Relaxed structures: InAs0.8125Sb0.1875/AlSb on In0.875Al0.125As(001)

Each layer is strained to the substrate's lattice, and an alloy is one quasirandom cell.

Bulk InAs0.8125Sb0.1875, strained in its (001) plane (InAs0.8125Sb0.1875), relaxed in r2SCAN+rVV10:
{"group": "Pmm2", "cell": {"a": 8.533, "b": 8.533, "c": 12.634}, "sites": [["As", "1a", 0, 0, 0.4376], ["As", "1c", 0.5, 0, 0.4378], ["As", "1c", 0.5, 0, 0.9372], ["As", "1d", 0.5, 0.5, 0.4376], ["As", "1d", 0.5, 0.5, 0.937], ["As", "4i", 0.2556, 0.2484, 0.6853], ["As", "4i", 0.2572, 0.2473, 0.1896], ["In", "2e", 0.252, 0, 0.3151], ["In", "2e", 0.2616, 0, 0.8079], ["In", "2f", 0.2599, 0.5, 0.8065], ["In", "2f", 0.262, 0.5, 0.3079], ["In", "2g", 0, 0.2401, 0.5683], ["In", "2g", 0, 0.2499, 0.0762], ["In", "2h", 0.5, 0.2485, 0.0596], ["In", "2h", 0.5, 0.2498, 0.5585], ["Sb", "1a", 0, 0, 0.9377], ["Sb", "1b", 0, 0.5, 0.4371], ["Sb", "1b", 0, 0.5, 0.938]]}

A superlattice of the two layers (24 Al, 20 As, 24 In and 28 Sb atoms), relaxed in r2SCAN:
96
Lattice="8.5334 0 0 0 8.5334 0 0 0 37.8066" pbc="T T T"
In 0 0.03 0.788
In 4.267 0.002 0.841
In 0 4.237 0.788
In 4.267 4.265 0.841
As 2.114 0.028 2.358
As 6.419 0.028 2.358
As 2.114 4.239 2.358
As 6.419 4.239 2.358
In 2.053 6.4 3.854
In 6.48 6.4 3.854
In 2.14 2.133 3.955
In 6.393 2.133 3.955
As 0 2.133 5.484
As 4.267 2.133 5.529
As 0 6.4 5.477
Sb 4.267 6.4 5.514
In 0 0 7.022
In 0 4.266 7.022
In 4.267 0.082 7.173
In 4.267 4.184 7.173
As 2.079 0.012 8.64
As 6.454 0.012 8.64
As 2.079 4.255 8.64
As 6.454 4.254 8.64
In 2.035 2.133 10.193
In 6.499 2.133 10.193
In 2.048 6.4 10.178
In 6.485 6.4 10.178
As 0 2.133 11.825
Sb 4.267 2.133 11.844
As 0 6.4 11.828
Sb 4.267 6.4 11.847
In 0 0.015 13.375
In 0 4.252 13.375
In 4.267 0 13.602
In 4.267 4.267 13.602
As 2.063 0.023 15.029
As 6.47 0.023 15.029
As 2.063 4.244 15.029
As 6.47 4.244 15.029
In 2.013 6.4 16.526
In 6.52 6.4 16.526
In 2.099 2.133 16.616
In 6.435 2.133 16.616
Sb 4.267 6.4 18.147
As 0 2.133 18.22
As 4.267 2.133 18.155
As 0 6.4 18.219
Al 0 0.003 19.531
Al 0 4.264 19.531
Al 4.267 0.106 19.579
Al 4.267 4.16 19.579
Sb 2.121 0.019 21.127
Sb 6.413 0.019 21.127
Sb 2.121 4.247 21.127
Sb 6.413 4.247 21.127
Al 2.115 2.133 22.718
Al 6.419 2.133 22.718
Al 2.137 6.4 22.678
Al 6.396 6.4 22.678
Sb 0 2.133 24.303
Sb 4.267 2.133 24.269
Sb 0 6.4 24.255
Sb 4.267 6.4 24.26
Al 0 4.277 25.849
Al 4.267 4.269 25.84
Al 0 8.523 25.849
Al 4.267 8.531 25.84
Sb 2.135 4.27 27.418
Sb 6.398 4.27 27.418
Sb 2.135 8.53 27.418
Sb 6.398 8.53 27.418
Al 2.133 2.133 28.99
Al 6.4 2.133 28.99
Al 2.134 6.4 28.993
Al 6.399 6.4 28.993
Sb 0 2.133 30.568
Sb 4.267 2.133 30.564
Sb 0 6.4 30.568
Sb 4.267 6.4 30.562
Al 0 4.268 32.144
Al 4.267 4.27 32.135
Al 0 8.532 32.144
Al 4.267 8.53 32.135
Sb 2.139 4.272 33.713
Sb 6.395 4.272 33.713
Sb 2.139 8.528 33.713
Sb 6.395 8.528 33.713
Al 2.155 2.133 35.281
Al 6.378 2.133 35.281
Al 2.143 6.4 35.301
Al 6.39 6.4 35.301
Sb 0 2.133 36.794
Sb 0 6.4 36.849
Sb 4.267 2.133 36.863
Sb 4.267 6.4 36.87
